Relaxed structures from a DFT study of these cases:
- Al on Ga's site near the interface of amorphous Al2O3 on amorphous InGa3Zn2O8
- Al on Ga's site with added H near the interface of amorphous Al2O3 on amorphous InGa3Zn2O8

They can include metastable forms and reference structures, such as a clean host or a free molecule. Learned potentials proposed many of the starting structures, and made any amorphous part.

A periodic cell (Al53Ga29HIn10O158Zn20, charge +1), relaxed in r2SCAN:
271
Lattice="11 0 0 0 11 0 0 0 25.3497" pbc="T T T"
Ga 8.356 3.897 0.233
O 7.857 9.373 0.231
O 0.273 9.903 0.284
In 2.508 3.902 0.433
Zn 7.544 0.323 0.708
Zn 3.594 0.684 0.676
O 5.619 7.196 0.764
Ga 9.577 9.087 0.929
Ga 5.537 5.231 0.958
Ga 3.42 7.337 1.002
O 5.781 3.186 1.209
O 3.679 5.468 1.164
O 8.936 5.456 1.172
In 10.968 6.186 1.239
O 1.502 7.723 1.198
O 8.963 2.818 1.626
O 2.978 2.292 1.681
Zn 10.912 2.87 1.692
O 3.278 10.116 1.732
O 0.353 0.988 1.761
Zn 1.432 9.702 1.898
O 8.974 10.548 2.143
O 6.264 0.347 2.186
O 0.768 4.465 2.331
O 9.86 7.791 2.333
Ga 6.028 2.091 2.62
O 6.006 5.494 2.801
Zn 8.3 6.404 2.777
O 3.918 7.826 2.776
Ga 10.283 0.377 3.15
O 7.257 7.99 3.14
Zn 8.664 3.689 3.276
Ga 5.613 7.278 3.297
Ga 3.84 9.87 3.448
Ga 2.807 2.007 3.459
In 7.279 10.009 3.471
O 0.368 9.83 3.605
O 4.636 2.537 3.869
Zn 4.763 4.569 3.895
O 0.951 6.718 3.892
O 7.261 2.45 3.959
Ga 10.709 8.068 3.962
O 2.851 0.344 4.147
Ga 1.252 4.816 4.078
O 10.006 1.845 4.288
O 8.729 5.24 4.327
Zn 2.803 7.129 4.314
O 5.405 9.783 4.402
O 1.735 2.943 4.585
O 3.102 5.198 4.685
O 8.64 10.68 4.943
O 2.934 8.907 5.044
O 5.138 7.218 5.142
Zn 1.585 10.334 5.127
Ga 8.315 1.529 5.216
Ga 5.498 2.455 5.556
O 5.913 4.263 5.624
O 10.062 8.003 5.657
Zn 10.727 2.897 5.837
O 0.521 4.703 5.838
Ga 4.607 8.849 5.953
O 6.667 1.167 6.149
In 7.832 4.981 6.229
Zn 4.828 5.845 6.39
O 8.773 2.875 6.511
In 2.454 3.861 6.514
Zn 10.74 6.321 6.595
O 4.052 2.427 6.732
In 9.142 9.585 6.69
O 0.562 10.284 6.717
O 4.543 10.428 7
O 7.113 9.163 7.221
O 0.962 2.46 7.441
Ga 6.316 10.806 7.38
O 9.181 5.782 7.544
O 1.306 7.023 7.549
Zn 1.522 0.6 7.733
O 3.669 5.077 7.745
O 6.33 6 7.653
O 4.223 8.028 7.774
Ga 0.855 8.735 7.79
O 8.86 0.254 8.089
Ga 4.439 1.901 8.443
In 8.027 2.204 8.479
O 10.107 8.842 8.49
Zn 2.912 6.701 8.649
O 6.114 1.142 8.716
In 6.208 7.817 8.723
Ga 3.867 9.759 8.676
O 3.138 0.713 8.875
Ga 5.438 4.813 8.94
O 2.041 9.475 8.936
O 7.111 3.976 9.081
Ga 0.359 2.736 9.199
Zn 8.76 5.091 9.265
O 9.646 3.234 9.55
O 5.489 9.665 9.64
O 0.244 0.878 9.718
O 4.484 3.275 9.663
O 1.596 3.962 9.825
Ga 9.584 10.948 9.8
Ga 9.452 7.936 9.92
O 4.894 6.285 9.972
O 7.725 7.354 10.107
Zn 1.907 0.026 10.343
O 10.026 6.275 10.521
Zn 6.288 0.221 10.564
O 8.201 1.012 10.568
O 2.261 6.887 10.731
Ga 3.062 3.31 10.813
O 9.772 9.485 11.01
In 0.774 5.373 11.224
O 3.005 9.805 11.323
H 6.393 7.431 11.407
O 2.435 1.718 11.497
Ga 4.116 6.41 11.636
In 9.169 2.573 11.689
Zn 8.372 6.291 11.879
O 3.456 4.649 12.042
Ga 2.162 8.362 11.97
O 5.313 1.007 12.056
O 10.997 3.53 12.084
O 8.207 4.445 12.149
O 5.937 7.29 12.259
Zn 3.663 0.177 12.528
O 10.279 1.02 12.813
Ga 1.053 1.522 12.774
Ga 9.835 9.164 12.868
O 3.428 7.469 13.03
O 8.445 7.886 13.007
O 0.588 8.335 13.005
O 0.623 5.662 13.308
Ga 6.178 1.863 13.392
O 1.951 0.024 13.484
O 8.024 2.104 13.611
O 5.987 3.679 13.648
Al 6.754 8.286 13.571
Zn 4.114 4.144 13.755
Al 7.83 4.065 13.84
O 6.633 10.004 13.793
Al 0.17 4.057 13.878
O 1.384 2.762 14.028
Al 0.712 7.073 14.306
O 9.722 10.028 14.472
Ga 9.454 0.942 14.598
O 9.533 3.995 14.594
O 7.519 5.624 14.743
Al 3.753 7.514 14.848
O 4.224 5.718 15.002
O 5.825 7.617 14.997
O 5.528 1.36 15.103
O 3.409 9.322 15.087
Al 2.038 10.481 15.135
O 2.104 6.821 15.298
Al 6.506 10.85 15.301
O 10.343 7.287 15.353
O 3.327 3.44 15.501
Al 5.904 5.795 15.596
Al 8.777 6.505 15.745
Al 1.522 2.511 15.808
O 0.853 4.302 15.818
O 8.086 0.386 15.915
O 10.576 1.904 15.882
Al 2.556 5.136 15.85
O 2.349 0.957 16.036
Al 9.986 9.004 15.989
O 0.726 9.657 16.034
O 8.289 8.234 16.079
Al 4.829 2.701 16.156
Al 9.847 3.559 16.382
O 5.873 4.131 16.448
O 5.78 9.804 16.496
Al 6.628 8.225 16.731
Al 4.116 9.381 16.733
O 9.034 5.179 16.919
O 8.155 2.869 16.962
O 4.119 7.652 16.971
O 6.741 6.39 17.142
Al 7.373 4.415 17.366
Al 8.043 1.209 17.487
O 2.659 5.303 17.595
O 4.402 1.963 17.659
O 2.972 10.21 17.656
O 1.639 2.589 17.752
Al 1.224 9.639 17.767
Al 2.776 1.043 17.914
Al 2.95 6.981 18.13
O 10.27 9.133 18.079
O 10.413 3.482 18.184
O 1.492 7.968 18.219
O 6.615 0.616 18.329
Al 1.294 4.345 18.359
O 9.454 0.826 18.482
Al 0.015 1.816 18.526
O 6.927 8.546 18.458
O 0.994 0.232 18.569
O 0.217 5.74 18.577
Al 9.557 5.072 18.947
Al 7.338 6.845 18.928
Al 10.849 7.446 18.943
O 7.595 4.802 19.076
O 9.088 6.881 19.055
Al 5.226 1.572 19.215
Al 9.546 10.256 19.342
Al 6.465 10.07 19.39
O 4.809 9.364 19.646
O 3.486 0.958 19.667
O 3.55 6.804 19.76
O 6.057 2.925 20.131
O 1.979 4.253 20.073
O 6.048 6.454 20.085
O 0.569 1.916 20.237
O 8.053 10.085 20.225
Al 1.083 0.167 20.472
Al 6.229 4.714 20.533
O 5.8 0.474 20.626
Al 4.993 7.843 20.634
O 2.198 9.756 20.587
O 9.87 4.719 20.669
O 0.274 7.514 20.665
Al 3.876 10.492 20.675
Al 3.03 5.511 20.822
O 10.538 10.332 20.763
Al 1.392 3.041 21.254
O 4.458 4.619 21.397
Al 6.657 1.828 21.49
Al 0.124 5.846 21.534
Al 1.815 8.165 21.532
O 6.336 8.597 21.609
O 1.881 6.26 21.923
O 3.678 8.191 21.884
Al 7.697 9.58 21.894
O 8.338 2.355 21.977
O 7.272 4.892 22.034
Al 8.96 4.224 22.148
O 1.097 0.42 22.268
O 2.771 2.46 22.26
O 0.484 3.985 22.398
O 4.002 10.935 22.486
Al 10.715 10.19 22.588
Al 4.211 3.409 22.673
O 9.187 9.067 22.719
O 5.704 2.473 22.849
O 9.86 6.048 22.765
O 7.189 0.109 22.853
Al 2.568 0.832 23.048
O 0.904 8.841 23.037
Al 8.528 1.367 23.466
Al 6.653 5.771 23.453
O 5.077 6.393 23.468
Al 4.283 7.913 23.489
Al 5.46 10.805 23.532
Al 9.318 7.484 23.552
O 10.031 0.485 23.877
O 9.317 3.782 23.951
Al 0.083 3.975 24.077
O 7.652 7.118 24.052
O 5.452 9.144 24.154
O 4.099 3.496 24.435
O 2.953 8.023 24.644
O 2.15 0.561 24.702
Al 5.756 2.604 24.772
O 6.69 4.581 24.834
Al 1.124 8.397 24.784
O 5.173 0.87 24.907
O 7.584 1.923 24.873
O 0.968 5.176 25.001
O 10.335 7.708 24.994
O 0.552 2.606 25.094
Al 6.644 8.196 25.078
Al 0.441 0.759 25.234

A periodic cell (Al53Ga29HIn10O158Zn20, charge +1), relaxed in r2SCAN:
271
Lattice="11 0 0 0 11 0 0 0 25.3497" pbc="T T T"
Ga 8.357 3.897 0.231
O 7.849 9.377 0.223
O 0.265 9.902 0.279
In 2.511 3.901 0.421
Zn 7.53 0.328 0.716
Zn 3.591 0.69 0.676
O 5.617 7.191 0.752
Ga 9.565 9.094 0.922
Ga 5.539 5.236 0.961
Ga 3.412 7.33 1.002
O 5.773 3.198 1.209
O 3.676 5.463 1.166
O 8.919 5.457 1.183
In 10.953 6.189 1.248
O 1.493 7.722 1.202
O 8.967 2.823 1.626
O 2.967 2.299 1.681
Zn 10.916 2.872 1.686
O 3.253 10.12 1.723
O 0.34 0.987 1.757
Zn 1.407 9.703 1.903
O 8.949 10.556 2.138
O 6.247 0.37 2.194
O 0.745 4.472 2.342
O 9.834 7.8 2.325
Ga 6.013 2.114 2.629
O 5.985 5.51 2.813
Zn 8.273 6.419 2.777
O 3.897 7.823 2.771
Ga 10.256 0.39 3.143
O 7.231 8.002 3.15
Zn 8.668 3.716 3.264
Ga 5.587 7.292 3.321
Ga 3.799 9.891 3.44
Ga 2.782 2.026 3.46
In 7.246 10.021 3.475
O 0.33 9.836 3.598
O 4.611 2.563 3.87
Zn 4.717 4.594 3.884
O 0.894 6.723 3.902
O 7.248 2.5 3.952
Ga 10.657 8.083 3.966
O 2.808 0.362 4.14
Ga 1.213 4.821 4.093
O 9.987 1.856 4.286
O 8.711 5.26 4.333
Zn 2.748 7.143 4.287
O 5.361 9.791 4.39
O 1.715 2.958 4.595
O 3.065 5.221 4.693
O 8.601 10.705 4.938
O 2.872 8.926 5.005
Zn 1.533 10.364 5.127
Ga 8.283 1.552 5.199
O 5.096 7.243 5.158
Ga 5.458 2.498 5.562
O 5.873 4.304 5.631
O 9.973 8.008 5.646
O 0.479 4.701 5.85
Zn 10.7 2.888 5.854
Ga 4.525 8.872 5.934
O 6.619 1.192 6.114
In 7.795 4.996 6.226
Zn 4.76 5.865 6.391
O 8.739 2.882 6.512
In 2.414 3.875 6.533
Zn 10.678 6.33 6.57
O 4.027 2.471 6.748
In 9.088 9.608 6.692
O 0.459 10.287 6.683
O 4.453 10.461 6.959
O 7.035 9.216 7.168
Ga 6.221 10.845 7.332
O 0.937 2.458 7.459
O 1.252 7.044 7.488
O 9.136 5.788 7.555
O 6.286 6.053 7.653
Zn 1.437 0.565 7.775
O 3.615 5.12 7.766
O 4.085 8.066 7.759
Ga 0.775 8.737 7.765
O 8.879 0.269 8.096
Ga 4.405 1.943 8.462
In 8.009 2.2 8.475
O 10.039 8.817 8.504
In 6.059 7.892 8.632
Ga 3.768 9.824 8.648
O 6.089 1.17 8.69
Zn 2.787 6.699 8.705
O 3.106 0.761 8.89
Ga 5.4 4.857 8.927
O 1.929 9.601 8.857
O 7.078 3.993 9.038
Ga 0.362 2.749 9.222
Zn 8.749 5.03 9.253
O 9.633 3.222 9.561
O 5.389 9.722 9.583
O 4.465 3.327 9.661
O 0.234 0.906 9.752
Ga 9.59 10.949 9.804
O 1.566 4.005 9.858
O 4.888 6.351 9.969
Ga 9.473 7.989 10.015
O 7.614 7.938 10.059
Zn 1.896 0.065 10.382
Zn 6.272 0.208 10.522
O 8.19 0.986 10.574
O 9.728 6.261 10.58
O 1.879 6.95 10.566
Ga 3.064 3.405 10.844
H 7.142 7.784 10.917
O 9.895 9.519 11.045
In 0.596 5.403 11.2
O 2.973 9.773 11.276
O 2.465 1.775 11.502
In 9.184 2.513 11.715
Ga 4.656 6.372 11.789
Ga 2.222 8.239 11.868
O 3.659 4.709 12.035
O 5.336 0.956 12.054
O 10.98 3.535 12.089
O 8.195 4.338 12.201
Zn 8.262 6.202 12.18
O 6.328 7.063 12.298
Zn 3.693 0.107 12.494
O 10.332 0.999 12.834
Ga 1.106 1.518 12.784
O 3.617 7.47 12.898
Ga 9.977 9.193 12.903
O 0.704 8.342 13.038
O 8.601 7.911 13.056
O 0.547 5.675 13.299
Ga 6.202 1.792 13.399
O 2.008 0.028 13.48
O 8.051 2.022 13.646
Al 6.871 8.238 13.589
O 6.02 3.604 13.712
Zn 4.142 4.094 13.759
O 6.685 9.957 13.795
Al 7.854 3.965 13.901
Al 0.182 4.052 13.886
O 1.412 2.774 14.025
Al 0.732 7.069 14.312
O 9.794 10.027 14.515
Ga 9.499 0.92 14.631
O 9.56 3.924 14.621
O 7.584 5.592 14.745
Al 3.827 7.495 14.758
O 4.291 5.7 14.973
O 5.881 7.597 15.003
O 5.56 1.306 15.114
O 3.46 9.287 15.057
Al 2.088 10.458 15.124
O 2.183 6.793 15.203
Al 6.555 10.807 15.303
O 10.401 7.266 15.414
O 3.371 3.424 15.498
Al 5.956 5.778 15.595
Al 1.564 2.503 15.807
O 0.898 4.303 15.811
Al 2.61 5.129 15.834
Al 8.82 6.49 15.782
O 8.124 0.351 15.937
O 10.628 1.88 15.914
O 2.387 0.943 16.024
Al 10.035 8.989 16.026
O 0.791 9.627 16.037
Al 4.879 2.676 16.146
O 8.325 8.22 16.081
Al 9.878 3.526 16.404
O 5.914 4.115 16.453
O 5.819 9.777 16.501
Al 6.662 8.203 16.739
Al 4.155 9.343 16.71
O 9.071 5.148 16.934
O 8.184 2.842 16.974
O 4.173 7.627 16.986
O 6.798 6.368 17.141
Al 7.405 4.393 17.382
Al 8.07 1.182 17.5
O 2.694 5.3 17.581
O 3.024 10.193 17.634
O 4.44 1.953 17.654
O 1.681 2.578 17.744
Al 1.282 9.623 17.765
Al 2.818 1.027 17.9
Al 2.998 6.968 18.135
O 10.303 9.117 18.069
O 10.451 3.463 18.191
O 1.533 7.951 18.218
O 6.64 0.595 18.339
Al 1.333 4.333 18.349
O 9.488 0.804 18.485
Al 0.054 1.792 18.511
O 6.962 8.526 18.466
O 1.038 0.214 18.559
O 0.252 5.723 18.573
Al 9.594 5.055 18.948
Al 7.372 6.827 18.938
Al 10.887 7.428 18.937
O 9.124 6.866 19.049
O 7.625 4.787 19.088
Al 5.253 1.555 19.214
Al 9.57 10.233 19.34
Al 6.488 10.049 19.394
O 3.518 0.941 19.656
O 4.835 9.346 19.653
O 3.577 6.788 19.77
O 6.078 2.911 20.131
O 2.002 4.242 20.07
O 6.072 6.439 20.085
O 0.597 1.899 20.227
O 8.077 10.074 20.228
Al 1.107 0.152 20.467
Al 6.246 4.7 20.535
O 5.82 0.459 20.632
Al 5.016 7.828 20.642
O 2.223 9.745 20.583
O 9.894 4.707 20.673
O 0.301 7.501 20.661
Al 3.903 10.481 20.675
Al 3.049 5.498 20.828
O 10.566 10.311 20.756
Al 1.405 3.031 21.248
O 4.477 4.605 21.396
Al 6.671 1.816 21.494
Al 0.144 5.838 21.538
Al 1.835 8.156 21.533
O 6.361 8.58 21.613
O 1.9 6.249 21.929
O 3.694 8.187 21.886
Al 7.711 9.575 21.898
O 8.351 2.348 21.98
O 7.286 4.884 22.036
Al 8.972 4.217 22.147
O 1.109 0.408 22.263
O 2.784 2.448 22.252
O 0.504 3.977 22.4
O 4.014 10.931 22.487
Al 10.73 10.182 22.584
Al 4.222 3.394 22.668
O 9.201 9.063 22.72
O 9.875 6.044 22.763
O 7.2 0.103 22.859
O 5.715 2.462 22.85
Al 2.578 0.823 23.045
O 0.916 8.832 23.036
Al 8.535 1.362 23.472
Al 6.66 5.766 23.451
O 5.084 6.388 23.458
Al 9.326 7.477 23.549
Al 4.286 7.905 23.495
Al 5.468 10.803 23.538
O 10.041 0.485 23.871
O 9.324 3.783 23.951
O 7.659 7.112 24.049
Al 0.089 3.977 24.077
O 5.452 9.141 24.153
O 4.102 3.49 24.428
O 2.951 8.011 24.645
O 2.151 0.559 24.699
Al 5.761 2.607 24.773
O 6.691 4.577 24.831
Al 1.122 8.391 24.785
O 5.178 0.87 24.913
O 7.588 1.924 24.876
O 0.963 5.178 25.01
O 10.334 7.704 24.994
O 0.56 2.606 25.092
Al 6.646 8.191 25.072
Al 0.441 0.758 25.23

A periodic cell (Al53Ga29HIn10O158Zn20, charge +3), relaxed in r2SCAN:
271
Lattice="11 0 0 0 11 0 0 0 25.3497" pbc="T T T"
Ga 8.358 3.865 0.213
O 7.872 9.382 0.241
O 0.285 9.9 0.303
In 2.506 3.887 0.434
Zn 7.561 0.33 0.723
Zn 3.596 0.669 0.696
O 5.577 7.159 0.666
Ga 9.589 9.089 0.944
Ga 5.53 5.201 0.963
Ga 3.421 7.313 1.026
O 5.79 3.187 1.215
O 3.673 5.443 1.197
O 8.934 5.434 1.16
O 1.512 7.715 1.22
In 10.977 6.18 1.256
O 8.989 2.812 1.615
O 2.983 2.283 1.688
Zn 10.933 2.873 1.695
O 0.378 0.994 1.767
O 3.292 10.1 1.755
Zn 1.445 9.682 1.922
O 6.266 0.34 2.187
O 8.994 10.55 2.165
O 0.77 4.469 2.348
O 9.855 7.783 2.339
Ga 6.027 2.082 2.626
O 6.001 5.503 2.795
Zn 8.293 6.411 2.753
O 3.938 7.803 2.799
O 7.225 7.999 3.023
Ga 10.32 0.376 3.152
Zn 8.649 3.702 3.244
Ga 5.619 7.266 3.359
Ga 2.799 2.001 3.466
Ga 3.858 9.879 3.472
In 7.294 10.002 3.459
O 0.377 9.816 3.625
O 7.28 2.449 3.938
O 4.63 2.533 3.862
Zn 4.724 4.563 3.85
O 0.925 6.716 3.901
Ga 10.68 8.067 3.981
Ga 1.249 4.821 4.101
O 2.851 0.342 4.166
O 10.023 1.798 4.322
O 8.709 5.25 4.294
Zn 2.756 7.153 4.306
O 5.431 9.767 4.414
O 1.759 2.971 4.595
O 3.119 5.243 4.727
O 8.557 10.656 5.01
O 2.974 8.902 5.061
Ga 8.311 1.524 5.206
O 5.25 7.217 5.206
Zn 1.599 10.321 5.158
Ga 5.454 2.478 5.561
O 5.872 4.278 5.582
O 9.992 7.982 5.656
O 0.498 4.701 5.849
Zn 10.693 2.902 5.866
Ga 4.65 8.834 5.964
O 6.653 1.231 6.163
In 7.787 4.963 6.182
Zn 4.745 5.821 6.366
O 8.751 2.884 6.494
In 2.412 3.849 6.562
Zn 10.712 6.318 6.615
In 9.11 9.556 6.732
O 0.553 10.246 6.725
O 4.036 2.44 6.754
O 4.573 10.435 6.986
Ga 6.348 10.844 7.327
O 7.066 9.172 7.369
O 0.922 2.477 7.466
O 9.123 5.756 7.496
O 1.32 7.026 7.484
O 6.258 5.96 7.627
Zn 1.369 0.601 7.798
O 3.634 5.092 7.764
O 4.218 8.05 7.805
Ga 0.825 8.71 7.823
O 8.857 0.266 8.092
Ga 4.41 1.865 8.45
In 8.034 2.217 8.472
O 10.087 8.835 8.502
Ga 3.757 9.787 8.554
O 6.087 1.078 8.746
Zn 2.846 6.687 8.747
O 3.094 0.675 8.838
In 6.144 7.745 8.783
Ga 5.38 4.785 8.94
O 1.996 9.443 8.998
O 7.088 3.988 9.054
Ga 0.353 2.753 9.249
Zn 8.754 5.125 9.28
O 9.63 3.236 9.547
O 0.257 0.861 9.709
O 4.471 3.24 9.661
O 1.607 3.967 9.838
Ga 9.582 10.938 9.811
O 5.235 9.671 9.887
O 4.853 6.274 9.977
O 7.741 7.316 9.996
Ga 9.469 7.909 9.957
Zn 1.95 0.019 10.394
O 10.043 6.231 10.373
Zn 6.318 0.407 10.632
O 8.205 1.04 10.563
O 2.104 6.919 10.636
H 4.638 9.484 10.66
Ga 3.063 3.335 10.843
O 9.748 9.479 11.012
In 0.724 5.406 11.209
O 3.08 9.779 11.384
O 2.427 1.723 11.496
In 9.143 2.62 11.695
Zn 7.797 6.344 11.783
Ga 4.433 6.352 11.794
Ga 2.186 8.28 11.917
O 3.55 4.654 12.046
O 5.282 1.051 12.105
O 10.994 3.535 12.068
O 8.184 4.493 12.135
O 6.043 7.015 12.415
Zn 3.647 0.201 12.618
O 10.257 1.057 12.803
Ga 1.029 1.553 12.77
Ga 9.816 9.105 12.87
O 3.466 7.444 12.995
O 8.432 7.873 13.012
O 0.612 8.334 12.986
O 0.678 5.651 13.306
Ga 6.173 1.914 13.431
O 1.915 0.048 13.484
O 8.019 2.138 13.611
Al 6.73 8.22 13.567
O 5.984 3.722 13.675
Zn 4.087 4.13 13.788
Al 7.835 4.11 13.836
O 6.564 9.952 13.779
Al 0.163 4.069 13.853
O 1.379 2.786 14.034
Al 0.725 7.076 14.282
O 9.733 10.03 14.454
Ga 9.45 0.944 14.582
O 9.542 4.033 14.591
O 7.515 5.619 14.796
Al 3.753 7.51 14.828
O 4.212 5.715 15.022
O 5.516 1.36 15.111
O 5.817 7.621 15.059
O 3.391 9.325 15.07
Al 2.005 10.473 15.124
O 2.104 6.831 15.299
O 10.355 7.291 15.332
Al 6.489 10.831 15.274
O 3.313 3.435 15.522
Al 5.891 5.796 15.619
Al 8.8 6.502 15.728
Al 1.513 2.503 15.813
O 8.071 0.388 15.888
O 10.572 1.908 15.877
O 0.845 4.296 15.88
Al 2.549 5.144 15.86
O 2.336 0.938 16.042
Al 9.98 9.001 15.953
O 8.302 8.222 16.104
O 0.714 9.651 16.053
Al 4.824 2.703 16.17
Al 9.867 3.577 16.377
O 5.861 4.129 16.476
O 5.778 9.819 16.513
Al 6.623 8.225 16.724
Al 4.108 9.388 16.704
O 9.055 5.201 16.945
O 8.172 2.884 16.955
O 4.111 7.67 16.987
O 6.729 6.384 17.18
Al 7.378 4.428 17.358
Al 8.051 1.218 17.459
O 2.65 5.312 17.609
O 4.393 1.955 17.665
O 2.983 10.2 17.678
O 1.633 2.566 17.765
Al 1.22 9.631 17.778
Al 2.773 1.035 17.916
Al 2.953 6.989 18.127
O 10.274 9.119 18.12
O 10.421 3.486 18.201
O 6.628 0.638 18.335
Al 1.284 4.33 18.335
O 1.49 7.965 18.258
O 9.447 0.817 18.482
Al 0.013 1.808 18.534
O 6.928 8.555 18.46
O 0.994 0.217 18.591
O 0.221 5.738 18.644
Al 7.332 6.848 18.92
Al 10.835 7.457 18.94
Al 9.545 5.055 18.957
O 7.596 4.792 19.085
O 9.087 6.876 19.098
Al 5.224 1.585 19.21
Al 6.477 10.093 19.354
Al 9.542 10.252 19.351
O 3.485 0.964 19.678
O 4.844 9.356 19.709
O 3.576 6.802 19.758
O 6.043 2.929 20.145
O 1.986 4.235 20.061
O 6.068 6.462 20.112
O 8.039 10.062 20.243
O 0.555 1.904 20.255
Al 1.083 0.157 20.48
Al 6.248 4.712 20.524
O 5.794 0.474 20.626
Al 4.978 7.812 20.647
O 2.223 9.753 20.616
O 9.849 4.698 20.69
O 0.258 7.502 20.689
Al 3.898 10.523 20.689
Al 3.038 5.489 20.781
O 10.539 10.307 20.778
Al 1.407 3.026 21.249
O 4.456 4.629 21.413
Al 6.648 1.825 21.49
Al 0.108 5.795 21.554
Al 1.824 8.189 21.556
O 6.33 8.574 21.668
O 1.871 6.284 21.853
O 3.681 8.154 21.915
Al 7.705 9.585 21.92
O 8.331 2.338 21.974
O 7.269 4.879 22.04
Al 8.93 4.17 22.144
O 1.099 0.408 22.279
O 2.778 2.446 22.265
O 0.532 4.015 22.393
O 4.009 10.923 22.504
Al 10.717 10.19 22.608
Al 4.213 3.399 22.677
O 9.191 9.063 22.736
O 9.872 6.044 22.79
O 7.193 0.105 22.866
O 5.7 2.455 22.858
Al 2.571 0.822 23.059
O 0.908 8.832 23.053
O 5.095 6.406 23.436
Al 8.534 1.363 23.474
Al 6.68 5.766 23.46
Al 4.291 7.933 23.527
Al 5.467 10.825 23.549
Al 9.335 7.483 23.57
O 10.035 0.481 23.89
O 9.33 3.752 23.931
Al 0.095 3.98 24.071
O 7.662 7.12 24.061
O 5.477 9.152 24.153
O 4.108 3.512 24.438
O 2.16 0.549 24.713
O 2.956 8.012 24.665
Al 5.754 2.605 24.778
O 6.692 4.574 24.828
Al 1.129 8.394 24.806
O 5.173 0.875 24.927
O 7.589 1.929 24.879
O 0.972 5.178 25.006
O 10.345 7.705 25.014
O 0.569 2.607 25.088
Al 6.667 8.206 25.089
Al 0.454 0.757 25.245
